Relaxed structures: P63/mmc GaS(0001) on P42/mmc PtS(110)

8 cells of GaS(0001) on 3 of PtS(110), with [1-100] along [001]; the film is strained by +3.0% and −1.2% in the plane and −0.4% along its normal. The learned potential PET-MAD placed the film on the substrate, for up to three pairs of terminations. DFT then relaxed up to 6 Å on each side of the interface, with the rest of the substrate held and the rest of the film rigid, and the same atoms of each slab alone.

The interface (48 Ga, 54 Pt and 102 S atoms), relaxed in r2SCAN+rVV10:
204
Lattice="0 6.1213 0 -14.7493 0 0 0 0 56" pbc="T T F"
S -10.036 1.291 6.647
S -5.12 1.291 6.647
S -0.203 1.291 6.647
Pt -11.448 5.683 6.579
Pt -6.532 5.683 6.579
Pt -1.615 5.683 6.579
S -14.565 4.382 6.656
S -9.649 4.382 6.656
S -4.732 4.382 6.656
Pt -11.001 2.947 7.908
Pt -6.084 2.947 7.908
Pt -1.168 2.947 7.908
Pt -13.614 6.05 8.014
Pt -8.697 6.05 8.014
Pt -3.781 6.05 8.014
S -12.332 1.514 9.186
S -7.416 1.514 9.186
S -2.499 1.514 9.186
S -12.24 4.539 9.204
S -7.324 4.539 9.204
S -2.407 4.539 9.204
Pt -13.502 3.052 10.432
Pt -8.586 3.052 10.432
Pt -3.67 3.052 10.432
Pt -11.043 6.115 10.391
Pt -6.127 6.115 10.391
Pt -1.21 6.115 10.391
S -9.833 1.53 11.635
S -4.916 1.53 11.635
S 0 1.53 11.635
S -9.833 4.591 11.635
S -4.916 4.591 11.635
S 0 4.591 11.635
Pt -13.52 0 12.864
Pt -8.604 0 12.864
Pt -3.687 0 12.864
Pt -11.062 3.061 12.864
Pt -6.146 3.061 12.864
Pt -1.229 3.061 12.864
S -12.291 1.53 14.094
S -7.375 1.53 14.094
S -2.458 1.53 14.094
S -12.291 4.591 14.094
S -7.375 4.591 14.094
S -2.458 4.591 14.094
Pt -11.062 0 15.323
Pt -6.146 0 15.323
Pt -1.229 0 15.323
Pt -13.52 3.061 15.323
Pt -8.604 3.061 15.323
Pt -3.687 3.061 15.323
S -9.833 1.53 16.552
S -4.916 1.53 16.552
S 0 1.53 16.552
S -9.833 4.591 16.552
S -4.916 4.591 16.552
S 0 4.591 16.552
Pt -13.52 0 17.781
Pt -8.604 0 17.781
Pt -3.687 0 17.781
Pt -11.062 3.061 17.781
Pt -6.146 3.061 17.781
Pt -1.229 3.061 17.781
S -12.291 1.53 19.01
S -7.375 1.53 19.01
S -2.458 1.53 19.01
S -12.291 4.591 19.01
S -7.375 4.591 19.01
S -2.458 4.591 19.01
Pt -11.062 0 20.239
Pt -6.146 0 20.239
Pt -1.229 0 20.239
Pt -13.52 3.061 20.239
Pt -8.604 3.061 20.239
Pt -3.687 3.061 20.239
S -9.833 1.53 21.468
S -4.916 1.53 21.468
S 0 1.53 21.468
S -9.833 4.591 21.468
S -4.916 4.591 21.468
S 0 4.591 21.468
Pt -13.496 0 22.671
Pt -11.047 3.061 22.694
Pt -6.172 3.058 22.682
Pt -1.228 3.061 22.701
Pt -8.598 6.119 22.69
Pt -3.683 6.116 22.719
S -12.283 1.522 23.895
S -7.368 1.504 23.921
S -2.411 1.506 23.924
S -12.282 4.601 23.897
S -7.426 4.585 23.909
S -2.464 4.585 23.956
Pt -13.576 3.053 25.063
Pt -8.81 3.073 25.063
Pt -11.049 0.01 25.182
Pt -3.673 2.987 25.194
Pt -6.029 5.998 25.163
Pt -1.119 6.106 25.152
Pt -6.541 2.576 26.295
S -4.711 1.32 26.441
S -14.723 1.553 26.384
S -14.747 4.527 26.387
S -9.957 4.539 26.426
S -9.99 1.607 26.452
S -5.15 4.325 26.453
Pt -1.569 3.023 27.031
Pt -11.582 3.111 27.061
S -12.777 2.848 29.369
S -7.271 5.912 29.438
S -5.433 2.837 29.535
S -1.809 2.83 29.477
S -9.087 2.852 29.494
S -14.672 5.904 29.489
S -10.969 5.919 29.464
S -3.587 5.906 29.474
Ga -7.273 1.832 30.549
Ga -14.651 1.86 30.498
Ga -10.941 1.863 30.514
Ga -12.804 4.919 30.507
Ga -9.102 4.925 30.515
Ga -5.442 4.923 30.528
Ga -1.772 4.924 30.549
Ga -3.628 1.824 30.583
Ga -7.278 1.84 32.974
Ga -3.599 1.842 32.993
Ga -14.654 1.857 32.961
Ga -10.968 1.851 32.964
Ga -12.809 4.899 32.963
Ga -9.12 4.912 32.96
Ga -5.441 4.913 32.965
Ga -1.755 4.904 32.981
S -12.812 2.841 34.026
S -9.125 2.841 34.026
S -5.438 2.841 34.026
S -1.75 2.841 34.026
S -14.656 5.902 34.026
S -10.969 5.902 34.026
S -7.281 5.902 34.026
S -3.594 5.902 34.026
S -14.627 1.853 37.175
S -10.94 1.853 37.175
S -7.252 1.853 37.175
S -3.565 1.853 37.175
S -12.783 4.913 37.175
S -9.096 4.913 37.175
S -5.409 4.913 37.175
S -1.721 4.913 37.175
Ga -12.786 2.848 38.241
Ga -9.099 2.848 38.241
Ga -5.411 2.848 38.241
Ga -1.724 2.848 38.241
Ga -14.63 5.909 38.241
Ga -10.942 5.909 38.241
Ga -7.255 5.909 38.241
Ga -3.568 5.909 38.241
Ga -12.826 2.854 40.683
Ga -9.139 2.854 40.683
Ga -5.452 2.854 40.683
Ga -1.764 2.854 40.683
Ga -14.67 5.915 40.683
Ga -10.983 5.915 40.683
Ga -7.295 5.915 40.683
Ga -3.608 5.915 40.683
S -14.672 1.86 41.737
S -10.985 1.86 41.737
S -7.298 1.86 41.737
S -3.611 1.86 41.737
S -12.829 4.921 41.737
S -9.142 4.921 41.737
S -5.454 4.921 41.737
S -1.767 4.921 41.737
S -12.813 2.835 44.887
S -9.126 2.835 44.887
S -5.438 2.835 44.887
S -1.751 2.835 44.887
S -14.657 5.895 44.887
S -10.969 5.895 44.887
S -7.282 5.895 44.887
S -3.595 5.895 44.887
Ga -14.66 1.835 45.948
Ga -10.972 1.835 45.948
Ga -7.285 1.835 45.948
Ga -3.598 1.835 45.948
Ga -12.816 4.895 45.948
Ga -9.129 4.895 45.948
Ga -5.441 4.895 45.948
Ga -1.754 4.895 45.948
Ga -14.658 1.842 48.401
Ga -10.971 1.842 48.401
Ga -7.283 1.842 48.401
Ga -3.596 1.842 48.401
Ga -12.814 4.903 48.401
Ga -9.127 4.903 48.401
Ga -5.44 4.903 48.401
Ga -1.752 4.903 48.401
S -12.814 2.835 49.462
S -9.126 2.835 49.462
S -5.439 2.835 49.462
S -1.752 2.835 49.462
S -14.657 5.896 49.462
S -10.97 5.896 49.462
S -7.283 5.896 49.462
S -3.595 5.896 49.462

The strained slab of P63/mmc GaS(0001) alone (48 Ga and 48 S atoms), relaxed in r2SCAN+rVV10:
96
Lattice="0 6.1213 0 -14.7493 0 0 0 0 33.6" pbc="T T F"
S -12.796 2.866 6.819
S -9.11 2.865 6.819
S -5.424 2.866 6.819
S -1.735 2.868 6.819
S -14.64 5.928 6.819
S -10.953 5.926 6.818
S -7.268 5.927 6.819
S -3.579 5.927 6.819
Ga -14.641 1.872 7.877
Ga -10.953 1.87 7.878
Ga -7.267 1.871 7.878
Ga -3.579 1.872 7.877
Ga -12.797 4.932 7.877
Ga -9.11 4.931 7.878
Ga -5.423 4.933 7.876
Ga -1.735 4.934 7.878
Ga -14.642 1.873 10.314
Ga -10.955 1.873 10.315
Ga -7.268 1.873 10.314
Ga -3.58 1.873 10.314
Ga -12.798 4.934 10.314
Ga -9.111 4.934 10.314
Ga -5.424 4.934 10.314
Ga -1.737 4.934 10.314
S -12.798 2.867 11.37
S -9.111 2.867 11.37
S -5.424 2.867 11.37
S -1.736 2.867 11.37
S -14.642 5.928 11.37
S -10.955 5.928 11.37
S -7.267 5.928 11.37
S -3.58 5.928 11.37
S -14.613 1.879 14.519
S -10.926 1.879 14.519
S -7.238 1.879 14.519
S -3.551 1.879 14.519
S -12.769 4.939 14.519
S -9.082 4.939 14.519
S -5.395 4.939 14.519
S -1.707 4.939 14.519
Ga -12.772 2.874 15.585
Ga -9.085 2.874 15.585
Ga -5.397 2.874 15.585
Ga -1.71 2.874 15.585
Ga -14.616 5.935 15.585
Ga -10.928 5.935 15.585
Ga -7.241 5.935 15.585
Ga -3.554 5.935 15.585
Ga -12.812 2.881 18.027
Ga -9.125 2.881 18.027
Ga -5.438 2.881 18.027
Ga -1.75 2.881 18.027
Ga -14.656 5.942 18.027
Ga -10.969 5.942 18.027
Ga -7.282 5.942 18.027
Ga -3.594 5.942 18.027
S -14.659 1.887 19.081
S -10.971 1.887 19.081
S -7.284 1.887 19.081
S -3.597 1.887 19.081
S -12.815 4.947 19.081
S -9.128 4.947 19.081
S -5.44 4.947 19.081
S -1.753 4.947 19.081
S -12.799 2.861 22.231
S -9.112 2.861 22.231
S -5.425 2.861 22.231
S -1.737 2.861 22.231
S -14.643 5.922 22.231
S -10.956 5.922 22.231
S -7.268 5.922 22.231
S -3.581 5.922 22.231
Ga -14.646 1.861 23.292
Ga -10.958 1.861 23.292
Ga -7.271 1.861 23.292
Ga -3.584 1.861 23.292
Ga -12.802 4.921 23.292
Ga -9.115 4.921 23.292
Ga -5.427 4.921 23.292
Ga -1.74 4.921 23.292
Ga -14.644 1.868 25.745
Ga -10.957 1.868 25.745
Ga -7.269 1.868 25.745
Ga -3.582 1.868 25.745
Ga -12.8 4.929 25.745
Ga -9.113 4.929 25.745
Ga -5.426 4.929 25.745
Ga -1.738 4.929 25.745
S -12.8 2.862 26.806
S -9.112 2.862 26.806
S -5.425 2.862 26.806
S -1.738 2.862 26.806
S -14.643 5.922 26.806
S -10.956 5.922 26.806
S -7.269 5.922 26.806
S -3.581 5.922 26.806
